Relaxed structures from a DFT study of these cases:
- a Si dangling bond (backed by three O) with added F near the interface of SiO2 on Si(001) (model 4)
- a Si dangling bond (backed by three O) near the interface of SiO2 on Si(001) (model 4)

They can include metastable forms and reference structures, such as a clean host or a free molecule. Learned potentials proposed many of the starting structures, and made any amorphous part.

A periodic cell (FH5O109Si165), relaxed in r2SCAN:
280
Lattice="11.5491 0 0 0 11.5491 0 0.6552 -0.0234 34.7783" pbc="T T T"
Si 10.497 0.019 0.213
O 7.765 7.353 0.244
Si 6.171 11.219 0.349
O 9.929 1.509 0.512
Si 6.211 7.731 0.53
Si 1.316 0.011 0.762
Si 1.331 3.96 0.781
O 6.245 1.209 0.881
Si 10.488 4.211 0.915
Si 1.495 7.701 1.041
Si 10.649 7.721 1.044
O 5.55 6.354 1.074
O 9.704 10.763 1.377
O 5.91 3.78 1.654
Si 1.871 1.958 2.006
Si 9.826 2.273 1.996
Si 6.004 9.558 2.01
Si 1.945 9.703 2.144
Si 5.979 2.206 2.155
Si 1.992 5.731 2.217
Si 5.852 5.306 2.282
Si 9.953 5.923 2.339
Si 9.884 9.456 2.352
Si 3.914 1.889 3.32
Si 4.006 9.606 3.34
Si 7.931 1.954 3.432
Si 0.087 1.928 3.519
Si 7.88 5.731 3.47
Si 7.846 9.515 3.504
Si 3.928 5.64 3.568
Si 0.205 9.637 3.721
Si 0.22 5.76 3.751
Si 4 11.527 4.743
Si 3.982 7.677 4.781
Si 7.892 11.528 4.776
Si 3.926 3.712 4.872
Si 7.91 3.824 4.868
Si 7.816 7.624 4.882
Si 0.158 0.049 4.955
Si 0.145 3.784 4.973
Si 0.201 7.698 5.035
Si 5.935 -0.004 6.131
Si 5.918 3.793 6.168
Si 5.88 7.662 6.2
Si 2.131 11.542 6.231
Si 9.751 11.532 6.247
Si 2.076 3.762 6.304
Si 9.768 3.815 6.297
Si 2.152 7.686 6.296
Si 9.749 7.665 6.258
Si 5.899 5.723 7.547
Si 5.915 9.614 7.531
Si 5.936 1.89 7.558
Si 9.755 1.887 7.633
Si 2.111 5.727 7.613
Si 9.771 5.75 7.621
Si 2.116 9.624 7.624
Si 9.758 9.595 7.598
Si 2.106 1.867 7.661
Si 7.822 5.744 8.929
Si 7.823 9.591 8.93
Si 4.045 1.903 8.98
Si 7.829 1.898 8.971
Si 11.696 1.874 8.977
Si 4.025 5.722 8.973
Si 11.713 5.74 8.953
Si 4.042 9.617 8.978
Si 11.698 9.587 8.95
Si 4.037 -0.008 10.344
Si 7.839 3.844 10.314
Si 11.703 3.82 10.323
Si 4.033 7.656 10.319
Si 7.832 7.66 10.297
Si 11.711 7.653 10.316
Si 7.828 11.502 10.297
Si 11.676 11.502 10.326
Si 4.037 3.821 10.36
Si 2.072 11.503 11.649
Si 2.081 3.814 11.685
Si 5.963 3.844 11.727
Si 9.763 3.852 11.678
Si 2.096 7.632 11.67
Si 5.945 7.646 11.706
Si 9.765 7.655 11.658
Si 5.958 11.534 11.71
Si 9.732 11.519 11.67
Si 2.048 1.871 13.006
Si 9.699 1.919 13.012
Si 2.095 9.568 12.991
Si 5.921 9.587 13.028
Si 9.763 9.581 13.004
Si 6.017 1.919 13.069
Si 2.095 5.723 13.08
Si 5.973 5.747 13.131
Si 9.772 5.763 13.081
Si 4.03 1.811 14.274
Si 11.618 1.895 14.32
Si 11.716 9.598 14.32
Si 11.703 5.775 14.441
Si 3.992 9.512 14.377
Si 7.845 9.617 14.362
Si 4.023 5.695 14.464
Si 7.895 5.781 14.54
Si 7.895 2.005 14.555
Si 3.977 3.661 15.677
Si 11.611 3.789 15.715
Si 4.052 11.457 15.657
Si 7.924 11.514 15.736
Si 11.695 11.522 15.66
Si 3.983 7.631 15.814
Si 7.832 7.777 15.811
Si 11.7 7.752 15.769
Si 8.002 3.945 16.072
Si 2.106 0.29 16.885
Si 2.016 3.368 16.856
Si 5.982 0.046 17.009
Si 9.775 8.145 17.082
Si 9.842 11.263 17.075
O 6.786 4.001 17.208
Si 5.909 7.605 17.166
Si 2.041 7.713 17.164
O 2.044 1.833 17.437
Si 5.432 3.115 17.42
Si 9.965 3.972 17.406
O 5.936 1.582 17.531
O 9.837 9.704 17.612
H 5.945 6.262 17.799
O 1.972 4.332 18.156
O 2.157 10.898 18.2
O 6.068 10.643 18.341
O 9.916 0.717 18.37
O 9.751 7.209 18.42
Si 1.859 5.883 18.588
O 4.627 3.318 18.82
Si 2.439 9.419 18.79
Si 5.59 9.177 18.867
Si 9.841 2.231 18.983
Si 10.359 5.796 18.966
O 4.001 9.254 19.182
O 0.394 6.011 19.284
O 3.123 6.109 19.558
O 8.426 2.39 19.763
O 11.019 2.486 20.086
O 1.63 9.447 20.199
O 6.329 8.804 20.27
H 10.16 9.604 20.309
Si 4.582 2.81 20.363
O 9.656 5.535 20.405
O 6.037 2.268 20.74
O 5.432 6.359 20.713
O 0.905 0.455 20.77
O 3.622 1.576 20.825
Si 3.96 5.718 20.867
Si 7.566 2.431 21.127
O 4.11 4.133 21.163
Si 6.326 7.566 21.321
Si 11.7 1.758 21.36
Si 1.368 10.557 21.357
O 7.83 7.061 21.532
Si 9.301 6.433 21.715
Si 10.343 9.254 21.72
O 7.714 3.835 21.928
O 10.362 7.635 21.908
O 3.112 6.354 22.07
O 8.043 1.28 22.162
O 1.024 2.834 22.218
O 2.725 10.945 22.166
Si 3.584 0.774 22.255
O 11.751 9.888 22.267
O 10.629 1.143 22.39
O 9.083 9.868 22.543
F 5.037 0.339 22.664
O 5.681 7.97 22.746
O 9.336 5.488 23.04
Si 9.28 1.391 23.214
Si 8.435 4.173 23.338
O 3.039 1.77 23.411
Si 1.917 2.93 23.589
Si 2.848 5.987 23.608
O 9.303 2.895 23.828
O 2.565 4.402 23.781
O 1.552 6.861 24.042
Si 8.732 10.255 24.07
O 9.161 0.254 24.346
Si 5.389 7.548 24.276
O 7.152 10.15 24.336
O 4.198 6.452 24.401
O 7.334 4.457 24.488
O 1.04 2.639 24.928
O 6.748 6.947 24.946
O 9.547 9.226 24.999
O 5.027 8.874 25.134
Si 0.912 7.071 25.502
Si 7.234 5.575 25.641
Si 6.107 10.016 25.556
O 11.164 6.114 25.723
O 11.962 8.589 25.823
O 5.196 2.425 25.908
O 5.298 11.376 25.857
H 5.446 3.302 26.221
Si 10.463 9.046 26.309
O 8.648 5.678 26.395
Si 0.925 2.312 26.506
O 2.102 6.576 26.482
Si 5.493 1.125 26.804
O 11.256 1.29 26.774
O 6.128 5.132 26.759
Si 10.052 6.256 26.904
O 6.983 9.561 26.863
O 2.277 1.591 27.003
O 10.387 10.404 27.138
O 9.889 7.837 27.233
O 7.004 1.075 27.376
O 0.706 3.635 27.41
Si 10.645 0.261 27.858
O 2.69 10.698 27.916
Si 2.593 6.6 28.011
O 4.522 1.034 28.121
Si 5.722 5.932 28.122
O 4.13 6.13 28.133
Si 2.936 0.736 28.193
O 10.575 5.466 28.216
O 6.562 7.313 28.216
Si 6.437 8.93 28.248
O 4.861 9.249 28.223
O 9.333 0.952 28.474
O 2.454 8.123 28.511
Si 11.914 4.641 28.628
Si 7.809 1.357 28.736
Si 3.348 9.446 28.691
O 1.63 5.631 28.868
O 7.631 2.926 29.104
O 11.623 11.461 29.091
O 6.179 5.094 29.41
O 7.22 9.54 29.522
O 2.29 1.107 29.652
O 7.236 0.542 30.005
O 11.651 3.896 30.026
Si 6.735 3.772 30.139
Si 0.937 0.465 30.33
O 3.427 9.762 30.256
O 5.444 2.966 30.707
H 7.076 6.873 30.737
Si 7.296 10.643 30.716
O 11.593 1.545 31.125
Si 11.651 3.127 31.442
O 7.652 4.235 31.391
O 1.313 10.809 31.352
O 6.888 7.475 31.461
Si 2.534 9.774 31.585
O 8.668 10.591 31.593
O 6.027 10.521 31.707
O 2.006 8.292 31.993
Si 5.001 2.61 32.232
O 4.354 7.11 32.212
O 4.514 1.086 32.314
O 1.434 3.31 32.319
O 10.429 3.642 32.356
Si 5.906 7.016 32.654
O 3.581 10.239 32.722
Si 4.93 11.123 32.725
O 3.899 3.653 32.764
O 2.193 5.728 32.781
Si 2.866 7.195 32.837
Si 7.175 4.212 32.954
O 9.534 8.736 33.141
Si 9.209 10.319 33.099
O 6.304 2.862 33.173
Si 2.445 4.175 33.223
O 6.24 5.513 33.158
O 10.049 6.121 33.26
O 10.596 11.083 33.521
Si 10.004 4.523 33.656
O 8.437 4.179 33.942
O 6.145 8.046 33.888
Si 9.776 7.479 34.125
O 8.083 10.806 34.167
O 5.473 11.112 34.238
H 2.737 0.064 34.287
O 2.927 7.673 34.374

A periodic cell (FH5O109Si165), relaxed in HSE06:
280
Lattice="11.5491 0 0 0 11.5491 0 0.6552 -0.0234 34.7783" pbc="T T T"
Si 10.498 0.009 0.252
O 7.782 7.352 0.291
Si 6.167 11.208 0.375
O 9.937 1.496 0.56
Si 6.227 7.717 0.576
Si 1.325 3.95 0.813
Si 1.314 11.545 0.809
O 6.225 1.189 0.923
Si 10.487 4.198 0.95
O 5.57 6.342 1.118
Si 1.486 7.696 1.092
Si 10.648 7.707 1.104
O 9.711 10.742 1.407
O 5.913 3.767 1.7
Si 1.869 1.951 2.038
Si 9.831 2.264 2.036
Si 6.002 9.55 2.042
Si 5.975 2.194 2.192
Si 1.987 5.718 2.248
Si 1.937 9.695 2.195
Si 5.856 5.29 2.323
Si 9.951 5.904 2.378
Si 9.884 9.449 2.396
Si 3.909 1.883 3.35
Si 4.005 9.598 3.371
Si 7.931 1.946 3.462
Si 7.881 5.719 3.508
Si 7.842 9.512 3.536
Si 0.091 1.922 3.552
Si 3.924 5.63 3.594
Si 0.22 5.748 3.781
Si 0.201 9.632 3.765
Si 3.979 7.668 4.804
Si 3.998 11.521 4.769
Si 7.891 11.523 4.804
Si 3.923 3.705 4.898
Si 7.909 3.812 4.899
Si 7.813 7.618 4.907
Si 0.157 0.047 4.987
Si 0.146 3.775 5.003
Si 0.198 7.687 5.063
Si 5.915 3.786 6.188
Si 5.876 7.655 6.22
Si 5.933 11.541 6.152
Si 2.076 3.755 6.328
Si 9.768 3.807 6.321
Si 2.151 7.679 6.316
Si 9.745 7.656 6.279
Si 2.132 11.537 6.254
Si 9.749 11.527 6.271
Si 5.912 9.608 7.545
Si 5.934 1.885 7.575
Si 2.111 5.721 7.629
Si 5.896 5.716 7.561
Si 9.768 5.742 7.638
Si 2.115 9.617 7.64
Si 9.756 9.587 7.613
Si 2.107 1.861 7.68
Si 9.754 1.881 7.653
Si 7.818 5.738 8.938
Si 7.82 9.583 8.939
Si 4.045 1.899 8.994
Si 7.827 1.893 8.984
Si 11.696 1.869 8.99
Si 4.025 5.716 8.984
Si 11.712 5.734 8.962
Si 4.041 9.611 8.99
Si 11.697 9.58 8.96
Si 7.837 3.839 10.32
Si 11.702 3.816 10.329
Si 4.032 7.65 10.325
Si 11.71 7.646 10.321
Si 7.83 7.653 10.302
Si 7.826 11.494 10.301
Si 11.674 11.496 10.332
Si 4.035 3.817 10.368
Si 4.036 11.536 10.351
Si 2.07 11.498 11.649
Si 2.079 3.811 11.687
Si 5.962 3.841 11.73
Si 9.762 3.849 11.678
Si 2.095 7.625 11.671
Si 5.944 7.639 11.707
Si 9.764 7.649 11.656
Si 5.957 11.528 11.711
Si 9.73 11.514 11.668
Si 2.044 1.866 13.002
Si 9.695 1.915 13.004
Si 2.096 9.564 12.985
Si 5.919 9.581 13.023
Si 9.764 9.575 12.995
Si 6.019 1.913 13.065
Si 2.094 5.718 13.079
Si 5.973 5.742 13.13
Si 9.771 5.759 13.077
Si 4.028 1.804 14.259
Si 11.611 1.893 14.309
Si 7.846 9.612 14.345
Si 11.717 9.595 14.307
Si 11.7 5.773 14.436
Si 3.991 9.505 14.368
Si 7.894 2.001 14.546
Si 4.022 5.69 14.458
Si 7.897 5.778 14.533
Si 4.051 11.454 15.641
Si 11.69 11.519 15.642
Si 3.972 3.653 15.659
Si 11.6 3.785 15.703
Si 7.928 11.505 15.716
Si 3.984 7.627 15.804
Si 7.832 7.778 15.793
Si 11.705 7.752 15.755
Si 7.997 3.94 16.06
Si 2.01 3.363 16.83
Si 2.102 0.29 16.86
Si 5.985 0.042 16.983
Si 5.913 7.61 17.149
Si 9.776 8.146 17.058
Si 9.841 11.258 17.059
O 6.773 4.002 17.182
Si 2.044 7.712 17.154
O 2.036 1.831 17.406
Si 5.429 3.105 17.398
Si 9.957 3.961 17.398
O 5.951 1.58 17.487
O 9.838 9.701 17.592
H 5.96 6.27 17.785
O 1.977 4.338 18.119
O 2.144 10.893 18.168
O 9.91 0.717 18.347
O 6.073 10.643 18.315
O 9.749 7.198 18.383
Si 1.854 5.879 18.569
O 4.625 3.284 18.799
Si 5.591 9.184 18.847
Si 2.44 9.426 18.769
Si 10.352 5.792 18.939
Si 9.85 2.22 18.977
O 4.003 9.266 19.144
O 0.386 6 19.25
O 3.108 6.1 19.549
O 8.447 2.383 19.773
O 11.037 2.468 20.07
O 1.646 9.459 20.183
Si 4.591 2.802 20.347
O 6.317 8.808 20.253
H 10.152 9.621 20.314
O 9.651 5.543 20.378
O 6.049 2.265 20.715
O 5.415 6.373 20.698
O 0.918 0.453 20.784
O 3.636 1.575 20.83
Si 3.954 5.714 20.852
Si 7.569 2.426 21.122
O 4.127 4.132 21.133
Si 6.319 7.571 21.303
Si 11.702 1.752 21.358
Si 1.382 10.552 21.352
O 7.821 7.061 21.497
Si 9.291 6.436 21.686
Si 10.348 9.254 21.718
O 7.705 3.828 21.924
O 10.35 7.636 21.885
O 3.103 6.333 22.058
O 8.035 1.28 22.163
O 1.013 2.824 22.231
O 2.736 10.94 22.162
Si 3.587 0.771 22.255
O 11.767 9.871 22.253
O 10.616 1.139 22.368
O 9.104 9.866 22.563
F 5.036 0.34 22.672
O 5.691 7.969 22.735
O 9.327 5.49 23.008
Si 9.278 1.394 23.203
Si 8.439 4.174 23.323
O 3.033 1.763 23.406
Si 1.917 2.924 23.593
Si 2.851 5.977 23.598
O 9.314 2.899 23.804
O 2.57 4.393 23.773
O 1.558 6.847 24.041
Si 8.757 10.261 24.085
O 9.165 0.266 24.341
Si 5.396 7.545 24.262
O 4.2 6.456 24.378
O 7.183 10.136 24.368
O 7.359 4.454 24.491
O 1.059 2.639 24.943
O 6.747 6.932 24.931
O 9.587 9.252 25.018
O 5.047 8.867 25.127
Si 0.926 7.061 25.502
Si 7.246 5.574 25.638
Si 6.126 9.999 25.573
O 11.175 6.112 25.725
O 11.988 8.579 25.827
O 5.204 2.408 25.91
O 5.324 11.361 25.871
H 5.456 3.283 26.218
Si 10.498 9.045 26.322
O 8.656 5.697 26.393
Si 0.933 2.302 26.516
O 2.114 6.56 26.478
Si 5.501 1.114 26.812
O 11.264 1.28 26.771
O 6.145 5.13 26.756
Si 10.065 6.256 26.904
O 6.98 9.538 26.89
O 2.276 1.575 27.021
O 9.918 7.835 27.237
O 10.434 10.39 27.169
O 7.004 1.084 27.397
O 0.706 3.616 27.428
Si 10.66 0.261 27.865
O 2.697 10.684 27.936
Si 2.604 6.581 28.004
O 4.523 1.024 28.119
Si 5.728 5.913 28.123
O 4.135 6.1 28.128
Si 2.942 0.722 28.204
O 10.582 5.458 28.211
O 6.554 7.297 28.24
Si 6.437 8.913 28.276
O 4.867 9.243 28.255
O 9.341 0.948 28.459
O 2.47 8.103 28.502
Si 11.917 4.635 28.634
Si 3.349 9.428 28.706
Si 7.822 1.347 28.75
O 1.635 5.622 28.861
O 7.645 2.905 29.146
O 11.628 11.49 29.11
O 6.178 5.065 29.402
O 7.223 9.516 29.55
O 2.311 1.093 29.666
O 7.273 0.514 30.013
O 11.655 3.909 30.04
Si 6.739 3.763 30.157
Si 0.953 0.472 30.347
O 3.409 9.727 30.272
O 5.447 2.971 30.739
Si 7.307 10.625 30.738
H 7.087 6.868 30.793
O 11.629 1.563 31.147
O 7.65 4.252 31.402
O 1.313 10.808 31.362
Si 11.673 3.145 31.457
O 6.881 7.477 31.502
Si 2.531 9.773 31.605
O 8.663 10.567 31.634
O 6.026 10.534 31.713
O 2.01 8.299 32.04
Si 5.013 2.62 32.265
O 1.456 3.338 32.326
O 4.358 7.123 32.276
O 4.531 1.099 32.351
O 10.458 3.658 32.379
Si 5.911 7.017 32.701
O 3.58 10.264 32.725
Si 4.937 11.131 32.739
O 3.912 3.652 32.815
O 2.213 5.736 32.837
Si 2.869 7.208 32.89
Si 7.189 4.219 32.966
Si 9.212 10.314 33.14
O 6.323 2.871 33.191
O 6.252 5.512 33.186
O 9.55 8.736 33.194
Si 2.458 4.18 33.257
O 10.073 6.126 33.306
O 10.595 11.084 33.56
Si 10.021 4.527 33.68
O 8.454 4.183 33.945
O 6.16 8.033 33.939
Si 9.791 7.478 34.173
O 8.088 10.802 34.206
O 5.483 11.096 34.249
H 2.745 0.018 34.34
O 2.906 7.69 34.423

A periodic cell (FH6O109Si165, charge -1), relaxed in r2SCAN:
281
Lattice="11.5491 0 0 0 11.5491 0 0.6552 -0.0234 34.7783" pbc="T T T"
Si 10.517 0.029 0.226
O 7.792 7.344 0.26
Si 6.186 11.227 0.353
O 9.948 1.52 0.521
Si 6.234 7.729 0.521
Si 1.337 0.024 0.772
Si 1.37 3.969 0.806
O 6.261 1.212 0.9
Si 10.525 4.222 0.909
Si 1.521 7.698 1.043
Si 10.672 7.732 1.041
O 5.564 6.362 1.085
O 9.735 10.786 1.41
O 5.925 3.787 1.669
Si 1.889 1.965 2.027
Si 9.848 2.291 1.997
Si 6.02 9.558 2.007
Si 1.963 9.706 2.144
Si 5.996 2.213 2.167
Si 2.01 5.739 2.243
Si 5.87 5.314 2.289
Si 9.978 5.931 2.337
Si 9.906 9.46 2.358
Si 3.931 1.894 3.333
Si 4.024 9.609 3.341
Si 7.952 1.964 3.437
Si 0.1 1.933 3.53
Si 7.903 5.738 3.47
Si 7.861 9.519 3.503
Si 3.948 5.648 3.582
Si 0.226 9.638 3.727
Si 0.231 5.768 3.764
Si 4.015 11.529 4.749
Si 3.998 7.685 4.79
Si 7.907 11.533 4.776
Si 3.941 3.719 4.883
Si 7.924 3.832 4.873
Si 7.831 7.63 4.885
Si 0.17 0.052 4.959
Si 0.155 3.789 4.983
Si 0.214 7.704 5.046
Si 5.95 0.001 6.135
Si 2.143 -0.003 6.235
Si 5.933 3.8 6.174
Si 5.895 7.669 6.206
Si 2.087 3.769 6.311
Si 9.778 3.821 6.306
Si 2.165 7.692 6.305
Si 9.76 7.672 6.266
Si 9.763 11.536 6.252
Si 5.927 9.62 7.537
Si 5.947 1.895 7.562
Si 9.764 1.891 7.639
Si 2.12 5.733 7.621
Si 5.909 5.729 7.552
Si 9.779 5.756 7.629
Si 2.125 9.63 7.631
Si 9.765 9.601 7.606
Si 2.115 1.872 7.665
Si 7.829 5.75 8.936
Si 7.83 9.596 8.939
Si 4.054 1.909 8.982
Si 7.837 1.902 8.977
Si 11.705 1.879 8.983
Si 0.172 5.745 8.961
Si 4.035 5.728 8.977
Si 4.051 9.622 8.983
Si 11.706 9.592 8.957
Si 4.042 -0.002 10.347
Si 7.843 3.849 10.319
Si 11.708 3.825 10.33
Si 4.039 7.661 10.324
Si 7.836 7.665 10.305
Si 11.716 7.658 10.324
Si 7.832 11.507 10.305
Si 11.681 11.507 10.333
Si 4.043 3.826 10.363
Si 2.088 3.819 11.689
Si 5.965 3.849 11.733
Si 9.766 3.858 11.684
Si 2.102 7.635 11.676
Si 5.948 7.651 11.713
Si 9.768 7.66 11.665
Si 2.078 11.508 11.654
Si 5.959 11.539 11.716
Si 9.736 11.525 11.676
Si 2.052 1.877 13.011
Si 9.699 1.925 13.018
Si 2.102 9.572 12.995
Si 5.918 9.593 13.034
Si 9.763 9.586 13.01
Si 6.015 1.923 13.075
Si 2.098 5.726 13.087
Si 5.971 5.751 13.137
Si 9.771 5.768 13.088
Si 4.03 1.816 14.285
Si 11.619 1.906 14.321
Si 11.722 9.599 14.317
Si 11.702 5.776 14.446
Si 3.992 9.513 14.39
Si 7.841 9.627 14.366
Si 4.023 5.701 14.475
Si 7.891 5.785 14.545
Si 7.89 2.01 14.559
Si 11.698 11.528 15.647
Si 3.973 3.667 15.686
Si 11.6 3.793 15.726
Si 4.052 11.461 15.669
Si 7.92 11.521 15.744
Si 3.979 7.634 15.833
Si 7.819 7.785 15.809
Si 11.705 7.754 15.767
Si 7.994 3.946 16.076
Si 2.099 0.299 16.885
Si 2.009 3.38 16.864
Si 5.98 0.051 17.026
Si 9.77 8.15 17.062
Si 9.851 11.267 17.065
O 6.776 4.006 17.206
Si 5.908 7.614 17.186
Si 2.033 7.714 17.18
O 2.037 1.842 17.433
Si 5.421 3.124 17.438
Si 9.947 3.963 17.415
O 5.925 1.589 17.537
O 9.841 9.707 17.589
H 5.951 6.266 17.809
O 1.97 4.345 18.161
O 2.129 10.904 18.193
O 9.947 0.714 18.355
O 9.73 7.211 18.39
O 6.072 10.644 18.352
Si 1.834 5.889 18.613
O 4.615 3.337 18.828
Si 2.417 9.431 18.798
Si 5.578 9.185 18.893
Si 9.828 2.215 18.995
Si 10.321 5.8 18.956
O 3.985 9.276 19.165
O 11.904 6.006 19.271
O 3.065 6.129 19.61
O 8.392 2.31 19.739
O 10.997 2.492 20.095
O 1.609 9.456 20.198
O 6.29 8.812 20.302
H 10.138 9.647 20.323
Si 4.546 2.822 20.376
O 9.589 5.548 20.369
O 6.003 2.267 20.742
O 0.861 0.451 20.782
O 3.58 1.59 20.806
O 5.355 6.388 20.757
Si 3.89 5.735 20.935
Si 7.541 2.405 21.115
O 4.072 4.144 21.174
Si 11.667 1.758 21.383
Si 6.273 7.575 21.369
Si 1.346 10.561 21.371
O 7.776 7.055 21.543
Si 9.256 6.435 21.701
Si 10.317 9.26 21.727
O 7.744 3.822 21.856
O 10.322 7.637 21.85
O 3.016 6.342 22.129
O 7.983 1.26 22.171
O 0.996 2.823 22.239
O 2.712 10.948 22.154
Si 3.605 0.77 22.255
O 11.735 9.875 22.272
O 10.565 1.153 22.379
H 4.969 0.374 22.596
O 9.065 9.863 22.558
O 5.625 7.99 22.781
O 9.326 5.468 22.995
Si 9.225 1.386 23.229
Si 8.394 4.178 23.306
O 3.035 1.772 23.402
Si 1.899 2.914 23.613
Si 2.76 5.989 23.687
O 9.229 2.89 23.833
O 2.539 4.385 23.815
Si 8.719 10.235 24.097
O 1.452 6.806 24.154
O 7.2 4.486 24.344
Si 5.337 7.553 24.32
O 7.125 10.152 24.317
O 9.13 0.246 24.354
O 4.129 6.479 24.431
O 1.021 2.581 24.936
O 6.691 6.95 24.964
O 9.525 9.21 25.017
O 5.001 8.899 25.161
Si 7.296 5.565 25.56
Si 0.817 7.017 25.646
Si 6.097 10.035 25.556
O 5.3 11.414 25.822
O 11.105 6.107 25.938
O 11.92 8.574 25.912
O 5.178 2.464 25.992
O 8.808 5.636 25.993
H 5.525 3.317 26.284
Si 10.401 8.986 26.366
Si 0.942 2.242 26.517
O 2.099 6.588 26.556
Si 5.474 1.125 26.828
O 11.229 1.278 26.808
O 6.316 5.093 26.781
O 2.266 1.416 26.932
O 6.996 9.62 26.854
O 10.321 10.393 27.145
Si 9.87 6.181 27.181
O 9.775 7.84 27.296
O 6.978 1.059 27.413
O 0.863 3.537 27.461
Si 10.608 0.232 27.869
O 4.287 6.156 27.953
Si 2.732 6.534 28.021
O 2.66 10.595 27.969
O 4.493 0.961 28.128
Si 5.869 5.949 28.089
Si 2.912 0.64 28.177
O 6.597 7.378 28.223
Si 6.482 8.975 28.245
O 4.911 9.32 28.249
O 10.954 5.552 28.299
F 8.684 5.87 28.329
O 9.313 0.946 28.504
O 2.582 8.019 28.645
Si 0.606 4.599 28.66
Si 3.398 9.39 28.744
Si 7.797 1.375 28.756
O 1.975 5.441 28.929
O 7.625 2.947 29.087
O 11.573 11.426 29.118
O 6.17 5.141 29.448
O 7.265 9.595 29.522
O 2.264 1.06 29.625
O 7.232 0.593 30.057
Si 6.769 3.819 30.127
O 11.873 3.832 30.063
Si 0.926 0.421 30.327
O 3.493 9.752 30.306
O 5.484 3.003 30.725
H 7.138 6.938 30.696
Si 7.314 10.677 30.725
O 11.63 1.501 31.18
O 1.323 10.764 31.347
O 7.707 4.237 31.385
Si 11.747 3.088 31.464
O 6.928 7.492 31.455
Si 2.564 9.763 31.603
O 8.684 10.622 31.614
O 6.053 10.521 31.732
O 2.048 8.279 32.031
Si 5.056 2.625 32.237
O 4.393 7.075 32.228
O 4.554 1.103 32.325
O 10.513 3.66 32.342
O 1.487 3.225 32.429
Si 5.956 7.008 32.637
Si 4.947 11.134 32.729
O 3.962 3.663 32.81
O 2.219 5.701 32.801
Si 2.906 7.167 32.845
O 3.588 10.263 32.754
Si 7.237 4.209 32.94
Si 9.225 10.331 33.107
O 6.362 2.865 33.183
O 6.317 5.519 33.168
O 9.539 8.745 33.156
Si 2.499 4.156 33.253
O 10.086 6.132 33.264
O 10.618 11.077 33.545
Si 10.06 4.527 33.63
O 8.501 4.166 33.931
O 6.181 8.043 33.88
Si 9.793 7.483 34.124
O 8.11 10.816 34.194
H 2.766 0.084 34.304
O 5.489 11.121 34.251
O 2.972 7.635 34.392
